Relaxed structures from a DFT study of these cases:
- O in place of one Co atom 0.2 Å below the Al/Co-terminated CoAl(110) surface
- O in place of one Co atom 2.1 Å below the Al/Co-terminated CoAl(110) surface
- O in place of one Co atom 4.1 Å below the Al/Co-terminated CoAl(110) surface

They can include metastable forms, forms that only their symmetry keeps from distorting, and reference structures, such as a clean host or a free molecule. Many lattices were held, and may come from another functional. Learned potentials proposed many of the starting structures, and made any amorphous part.

A slab (36 Al, 35 Co and 1 O atoms), relaxed in rev-vdW-DF2 with the first 24 atoms held:
72
Lattice="8.509 0 0 -2.8363 8.0223 0 0 0 23.5" pbc="T T F"
Al 0 0 5.5
Co 6.145 0.669 5.5
Al 3.782 1.337 5.5
Co 1.418 2.006 5.5
Al -0.945 2.674 5.5
Co 5.2 3.343 5.5
Al 2.836 4.011 5.5
Co 0.473 4.68 5.5
Al -1.891 5.348 5.5
Co 4.255 6.017 5.5
Al 1.891 6.685 5.5
Co -0.473 7.354 5.5
Co 4.255 0 7.506
Al 1.891 0.669 7.506
Co -0.473 1.337 7.506
Al 5.673 2.006 7.506
Co 3.309 2.674 7.506
Al 0.945 3.343 7.506
Co -1.418 4.011 7.506
Al 4.727 4.68 7.506
Co 2.364 5.348 7.506
Al 0 6.017 7.506
Co -2.364 6.685 7.506
Al 3.782 7.354 7.506
Co 6.146 0.67 9.512
Al 3.78 1.336 9.505
Co 1.413 2.005 9.509
Al -0.948 2.679 9.507
Co 5.2 3.341 9.515
Al 2.836 4.013 9.503
Co 0.473 4.681 9.515
Al -1.889 5.344 9.505
Co 4.259 6.018 9.509
Al 1.892 6.687 9.506
Co -0.472 7.352 9.512
Al -2.835 8.02 9.506
Co 4.253 0.002 11.513
Al 1.889 0.676 11.524
Co -0.474 1.345 11.496
Al 5.668 2.004 11.53
Co 3.299 2.674 11.499
Al 0.947 3.346 11.528
Co -1.42 4.016 11.529
Al 4.73 4.676 11.524
Co 2.372 5.356 11.501
Al 0.004 6.013 11.529
Co -2.356 6.667 11.503
Al 3.779 7.361 11.525
Al -2.828 7.998 13.44
Co 6.159 0.694 13.545
Al 3.778 1.351 13.523
Co 1.394 2.02 13.55
Al 7.561 2.677 13.529
Co 5.203 3.342 13.515
Al 2.83 4.007 13.516
Co 0.473 4.677 13.517
Co 4.254 6.006 13.5
Al 1.898 6.696 13.541
Co -0.468 7.353 13.5
Al -1.871 5.302 13.617
Co 8.12 1.079 15.439
Co 2.262 5.272 15.449
Co -2.389 6.774 15.4
Co 4.308 0.084 15.452
Co 3.363 2.721 15.459
Al 4.71 4.745 15.605
Al -0.013 6.104 15.61
Al 1.978 0.703 15.65
Al 5.819 2.146 15.661
Al 0.737 3.336 15.663
Al 3.707 7.274 15.655
O 7.524 2.76 16.19

A slab (36 Al, 35 Co and 1 O atoms), relaxed in rev-vdW-DF2 with the first 24 atoms held:
72
Lattice="8.509 0 0 -2.8363 8.0223 0 0 0 23.5" pbc="T T F"
Al 0 0 5.5
Co 6.145 0.669 5.5
Al 3.782 1.337 5.5
Co 1.418 2.006 5.5
Al -0.945 2.674 5.5
Co 5.2 3.343 5.5
Al 2.836 4.011 5.5
Co 0.473 4.68 5.5
Al -1.891 5.348 5.5
Co 4.255 6.017 5.5
Al 1.891 6.685 5.5
Co -0.473 7.354 5.5
Co 4.255 0 7.506
Al 1.891 0.669 7.506
Co -0.473 1.337 7.506
Al 5.673 2.006 7.506
Co 3.309 2.674 7.506
Al 0.945 3.343 7.506
Co -1.418 4.011 7.506
Al 4.727 4.68 7.506
Co 2.364 5.348 7.506
Al 0 6.017 7.506
Co -2.364 6.685 7.506
Al 3.782 7.354 7.506
Al 8.508 0 9.511
Co 6.146 0.67 9.514
Al 3.78 1.337 9.503
Co 1.413 2.005 9.507
Al -0.948 2.679 9.511
Co 5.201 3.342 9.515
Al 2.837 4.011 9.502
Co 0.473 4.68 9.511
Al -1.89 5.344 9.51
Co 4.259 6.018 9.509
Al 1.893 6.687 9.503
Co -0.474 7.352 9.509
Co 4.253 0.001 11.504
Al 1.887 0.668 11.518
Co -0.476 1.353 11.516
Al 5.67 2.005 11.526
Co 3.295 2.669 11.496
Al 0.943 3.345 11.522
Co -1.416 4.013 11.539
Al 4.726 4.68 11.524
Co 2.373 5.352 11.494
Al -0.001 6.015 11.519
Co 6.147 6.671 11.51
Al 3.783 7.355 11.529
Al 8.505 0.001 13.465
Co 6.148 0.684 13.533
Al 3.773 1.33 13.525
Co 1.415 2.016 13.517
Co 5.181 3.334 13.474
Al 2.835 4.016 13.519
Co 0.475 4.685 13.497
Co 4.263 6.008 13.534
Al 1.898 6.691 13.507
Co -0.484 7.337 13.499
Al 7.543 2.708 13.607
Al 6.62 5.308 13.608
Co -0.427 1.24 15.414
Co 3.313 2.684 15.444
Co 2.283 5.346 15.425
Co -2.391 6.795 15.412
Co 1.423 7.996 15.425
Al 1.934 0.686 15.634
Al 0.925 3.309 15.585
Al -0.05 6.032 15.595
Al 5.776 1.956 15.68
Al 4.762 4.799 15.674
Al 3.737 7.33 15.693
O 4.861 3.235 16.545

A slab (36 Al, 35 Co and 1 O atoms), relaxed in rev-vdW-DF2 with the first 24 atoms held:
72
Lattice="8.509 0 0 -2.8363 8.0223 0 0 0 23.5" pbc="T T F"
Al 0 0 5.5
Co 6.145 0.669 5.5
Al 3.782 1.337 5.5
Co 1.418 2.006 5.5
Al -0.945 2.674 5.5
Co 5.2 3.343 5.5
Al 2.836 4.011 5.5
Co 0.473 4.68 5.5
Al -1.891 5.348 5.5
Co 4.255 6.017 5.5
Al 1.891 6.685 5.5
Co -0.473 7.354 5.5
Co 4.255 0 7.506
Al 1.891 0.669 7.506
Co -0.473 1.337 7.506
Al 5.673 2.006 7.506
Co 3.309 2.674 7.506
Al 0.945 3.343 7.506
Co -1.418 4.011 7.506
Al 4.727 4.68 7.506
Co 2.364 5.348 7.506
Al 0 6.017 7.506
Co -2.364 6.685 7.506
Al 3.782 7.354 7.506
Co 6.145 0.663 9.526
Al 3.784 1.339 9.516
Co 1.411 1.997 9.513
Al 7.552 2.671 9.517
Co 5.194 3.346 9.525
Al 2.836 3.993 9.484
Co 0.454 4.671 9.503
Al 6.612 5.35 9.504
Co 4.247 6.014 9.531
Al 1.883 6.7 9.484
Co -0.463 7.366 9.493
Al 5.669 8.018 9.504
Co 2.213 5.292 11.366
Al 1.897 0.674 11.526
Co 8.018 1.311 11.528
Al 5.654 2 11.54
Co 3.297 2.695 11.522
Al 0.906 3.314 11.529
Co 7.054 4.016 11.532
Al -0.033 6.02 11.523
Co -2.328 6.706 11.478
Co 1.425 8.002 11.524
Al 4.713 4.712 11.59
Al 3.791 7.321 11.59
O 3.483 5.745 12.771
Co 6.134 0.711 13.546
Al 3.769 1.333 13.527
Co 1.416 2.009 13.509
Al -0.936 2.677 13.53
Co 5.215 3.302 13.547
Co 0.462 4.682 13.51
Al 6.574 5.372 13.542
Co -0.473 7.347 13.508
Al 5.664 7.986 13.535
Al 2.851 4.056 13.557
Al 1.935 6.661 13.56
Co 8.006 1.297 15.439
Co 3.306 2.716 15.443
Co 7.045 4.013 15.44
Co 1.434 7.994 15.44
Co -2.357 6.706 15.495
Al 1.908 0.687 15.619
Al 0.892 3.309 15.635
Co 2.281 5.306 15.562
Al -0.03 6.011 15.629
Al 5.653 1.998 15.711
Al 4.708 4.702 15.681
Al 3.77 7.323 15.682

A slab (36 Al, 35 Co and 1 O atoms), relaxed in rev-vdW-DF2 with the first 24 atoms held:
72
Lattice="8.509 0 0 -2.8363 8.0223 0 0 0 23.5" pbc="T T F"
Al 0 0 5.5
Co 6.145 0.669 5.5
Al 3.782 1.337 5.5
Co 1.418 2.006 5.5
Al -0.945 2.674 5.5
Co 5.2 3.343 5.5
Al 2.836 4.011 5.5
Co 0.473 4.68 5.5
Al -1.891 5.348 5.5
Co 4.255 6.017 5.5
Al 1.891 6.685 5.5
Co -0.473 7.354 5.5
Co 4.255 0 7.506
Al 1.891 0.669 7.506
Co -0.473 1.337 7.506
Al 5.673 2.006 7.506
Co 3.309 2.674 7.506
Al 0.945 3.343 7.506
Co -1.418 4.011 7.506
Al 4.727 4.68 7.506
Co 2.364 5.348 7.506
Al 0 6.017 7.506
Co -2.364 6.685 7.506
Al 3.782 7.354 7.506
Al 0.004 0.001 9.498
Co 6.15 0.66 9.514
Al 3.787 1.341 9.512
Co 1.417 2.006 9.507
Al 7.558 2.674 9.512
Co 5.196 3.351 9.524
Al 2.833 4.008 9.511
Co 0.456 4.671 9.489
Al -1.89 5.348 9.51
Co 4.254 6.016 9.534
Al 1.889 6.684 9.498
Co -0.455 7.363 9.489
Al 1.906 0.674 11.518
Co -0.464 1.322 11.509
Al 5.68 1.985 11.508
Co 3.318 2.687 11.529
Al 0.942 3.341 11.521
Co 7.076 4.012 11.53
Co 2.311 5.343 11.468
Al -0.013 6.011 11.514
Co -2.326 6.715 11.466
Co 1.425 8.004 11.51
Al 4.709 4.728 11.596
Al 3.792 7.322 11.572
Co 6.143 0.676 13.516
Al 3.763 1.297 13.532
Co 1.436 2.011 13.503
Al -0.903 2.66 13.531
Co 5.275 3.129 13.544
Al 2.863 4.081 13.549
Co 0.472 4.688 13.51
Al 1.928 6.667 13.533
Co -0.491 7.338 13.505
Al 5.653 7.988 13.528
O 4.63 4.954 13.583
Al 6.551 5.377 13.553
Co 1.419 7.985 15.449
Co -0.454 1.303 15.452
Co 3.326 2.689 15.451
Co 7.085 3.999 15.451
Co 2.279 5.342 15.533
Co -2.318 6.759 15.528
Al 1.928 0.695 15.633
Al 0.937 3.314 15.624
Al 4.711 4.747 15.601
Al -0.029 6.01 15.629
Al 5.686 1.96 15.695
Al 3.774 7.351 15.659

A slab (36 Al, 35 Co and 1 O atoms), relaxed in rev-vdW-DF2 with the first 24 atoms held:
72
Lattice="8.509 0 0 -2.8363 8.0223 0 0 0 23.5" pbc="T T F"
Al 0 0 5.5
Co 6.145 0.669 5.5
Al 3.782 1.337 5.5
Co 1.418 2.006 5.5
Al -0.945 2.674 5.5
Co 5.2 3.343 5.5
Al 2.836 4.011 5.5
Co 0.473 4.68 5.5
Al -1.891 5.348 5.5
Co 4.255 6.017 5.5
Al 1.891 6.685 5.5
Co -0.473 7.354 5.5
Co 4.255 0 7.506
Al 1.891 0.669 7.506
Co -0.473 1.337 7.506
Al 5.673 2.006 7.506
Co 3.309 2.674 7.506
Al 0.945 3.343 7.506
Co -1.418 4.011 7.506
Al 4.727 4.68 7.506
Co 2.364 5.348 7.506
Al 0 6.017 7.506
Co -2.364 6.685 7.506
Al 3.782 7.354 7.506
Co 6.147 0.661 9.516
Al 3.786 1.339 9.51
Co 1.418 2.006 9.512
Al 7.559 2.672 9.51
Co 5.198 3.351 9.516
Al 2.834 4.012 9.502
Co 0.458 4.674 9.501
Al -1.891 5.351 9.501
Co 4.255 6.017 9.53
Al 1.891 6.682 9.502
Co -0.458 7.36 9.501
Al -2.834 8.021 9.502
Al 1.897 0.669 11.52
Co 8.031 1.316 11.509
Al 5.673 2.006 11.507
Co 3.314 2.695 11.509
Al 0.939 3.342 11.52
Co 7.078 4.026 11.516
Co 2.343 5.341 11.488
Al 0 6.017 11.522
Co -2.343 6.693 11.488
Co 1.431 8.008 11.515
Al 4.715 4.716 11.571
Al 3.794 7.318 11.571
Co 6.136 0.7 13.502
Al 3.765 1.327 13.486
Co 1.418 2.005 13.49
Al -0.929 2.684 13.487
Co 5.209 3.312 13.502
Al 2.866 4.05 13.532
Co 0.499 4.696 13.514
Al 6.569 5.358 13.533
Al 1.94 6.676 13.533
Co -0.498 7.337 13.513
Al 5.643 7.983 13.532
Co 4.226 0.031 15.406
Co -0.476 1.382 15.406
Co 3.314 2.628 15.405
Co -1.389 3.982 15.407
Co 2.352 5.347 15.492
Co -2.349 6.686 15.493
Al 1.872 0.665 15.618
Al 0.965 3.346 15.617
Al 4.801 4.472 15.641
Al 0.002 6.018 15.608
Al 3.71 7.561 15.641
Al 5.674 2.006 15.708
O 4.242 6.012 16.32

A slab (36 Al, 35 Co and 1 O atoms), relaxed in rev-vdW-DF2 with the first 24 atoms held:
72
Lattice="8.509 0 0 -2.8363 8.0223 0 0 0 23.5" pbc="T T F"
Al 0 0 5.5
Co 6.145 0.669 5.5
Al 3.782 1.337 5.5
Co 1.418 2.006 5.5
Al -0.945 2.674 5.5
Co 5.2 3.343 5.5
Al 2.836 4.011 5.5
Co 0.473 4.68 5.5
Al -1.891 5.348 5.5
Co 4.255 6.017 5.5
Al 1.891 6.685 5.5
Co -0.473 7.354 5.5
Co 4.255 0 7.506
Al 1.891 0.669 7.506
Co -0.473 1.337 7.506
Al 5.673 2.006 7.506
Co 3.309 2.674 7.506
Al 0.945 3.343 7.506
Co -1.418 4.011 7.506
Al 4.727 4.68 7.506
Co 2.364 5.348 7.506
Al 0 6.017 7.506
Co -2.364 6.685 7.506
Al 3.782 7.354 7.506
Co 6.308 0.73 9.372
Co 1.449 2.001 9.534
Al -0.908 2.708 9.521
Co 5.206 3.325 9.523
Al 2.849 4.015 9.512
Co 0.487 4.704 9.53
Al 6.609 5.34 9.517
Co 4.246 6.032 9.524
Co -0.52 7.329 9.472
Al -2.804 8.017 9.519
Al 3.79 1.298 9.569
Al 1.874 6.72 9.57
O 5.016 0.27 10.73
Al 1.938 0.644 11.54
Co -0.471 1.331 11.525
Co 3.287 2.713 11.536
Al 0.935 3.338 11.538
Co 7.086 4.007 11.526
Al 4.73 4.682 11.528
Co 2.369 5.302 11.535
Al 0.013 6.06 11.536
Co -2.366 6.692 11.527
Al 5.642 1.953 11.555
Al 3.722 7.374 11.556
Al 3.792 1.306 13.507
Co 1.441 1.998 13.511
Al -0.923 2.678 13.549
Co 5.196 3.32 13.508
Co 0.475 4.699 13.506
Al 6.601 5.341 13.543
Co 4.237 6.029 13.508
Al 1.879 6.714 13.504
Al 0.005 0.006 13.558
Co 6.194 0.689 13.607
Al 2.838 4.013 13.556
Co -0.503 7.338 13.554
Co 4.262 -0.001 15.438
Co -0.437 1.355 15.502
Co 3.318 2.656 15.456
Co -1.415 4.012 15.462
Co 2.364 5.371 15.454
Co 6.129 6.672 15.485
Al 0.964 3.358 15.642
Al 4.718 4.668 15.643
Al 1.899 0.662 15.66
Al 5.68 2.013 15.679
Al 0.001 6.015 15.658
Al 3.789 7.357 15.678

A slab (36 Al, 35 Co and 1 O atoms), relaxed in rev-vdW-DF2 with the first 24 atoms held:
72
Lattice="8.509 0 0 -2.8363 8.0223 0 0 0 23.5" pbc="T T F"
Al 0 0 5.5
Co 6.145 0.669 5.5
Al 3.782 1.337 5.5
Co 1.418 2.006 5.5
Al -0.945 2.674 5.5
Co 5.2 3.343 5.5
Al 2.836 4.011 5.5
Co 0.473 4.68 5.5
Al -1.891 5.348 5.5
Co 4.255 6.017 5.5
Al 1.891 6.685 5.5
Co -0.473 7.354 5.5
Co 4.255 0 7.506
Al 1.891 0.669 7.506
Co -0.473 1.337 7.506
Al 5.673 2.006 7.506
Co 3.309 2.674 7.506
Al 0.945 3.343 7.506
Co -1.418 4.011 7.506
Al 4.727 4.68 7.506
Co 2.364 5.348 7.506
Al 0 6.017 7.506
Co -2.364 6.685 7.506
Al 3.782 7.354 7.506
Al 8.505 0.002 9.511
Co 6.183 0.683 9.458
Al 3.789 1.301 9.542
Co 1.431 1.998 9.518
Al -0.939 2.675 9.512
Co 5.189 3.324 9.525
Al 2.834 4.011 9.494
Co 0.47 4.692 9.52
Al 6.6 5.341 9.512
Co 4.234 6.024 9.526
Al 1.873 6.718 9.543
Co -0.506 7.341 9.485
Al 1.926 0.64 11.524
Co 8.027 1.328 11.525
Al 5.635 1.954 11.523
Co 3.278 2.709 11.497
Al 0.926 3.336 11.522
Co 7.076 4.005 11.514
Al 4.72 4.679 11.542
Co 2.359 5.302 11.497
Al 0.003 6.058 11.521
Co 6.133 6.689 11.521
Al 3.717 7.371 11.526
O 5.024 0.276 12.35
Al 3.772 1.293 13.473
Co 1.439 1.993 13.49
Al -0.91 2.709 13.536
Co 5.2 3.312 13.522
Al 2.838 4.013 13.527
Co 0.473 4.711 13.489
Al 6.591 5.335 13.535
Co 4.232 6.036 13.524
Al 1.859 6.717 13.471
Co -0.539 7.318 13.563
Al -2.818 8.014 13.551
Co 6.294 0.734 13.739
Co 3.297 2.635 15.425
Co 2.341 5.378 15.423
Co 1.396 8.017 15.44
Co -0.474 1.351 15.494
Co 7.067 4.012 15.459
Co 6.091 6.647 15.49
Al 0.948 3.362 15.621
Al 1.874 0.643 15.654
Al 5.647 2.02 15.734
Al 4.682 4.653 15.654
Al -0.023 6.014 15.661
Al 3.761 7.343 15.731
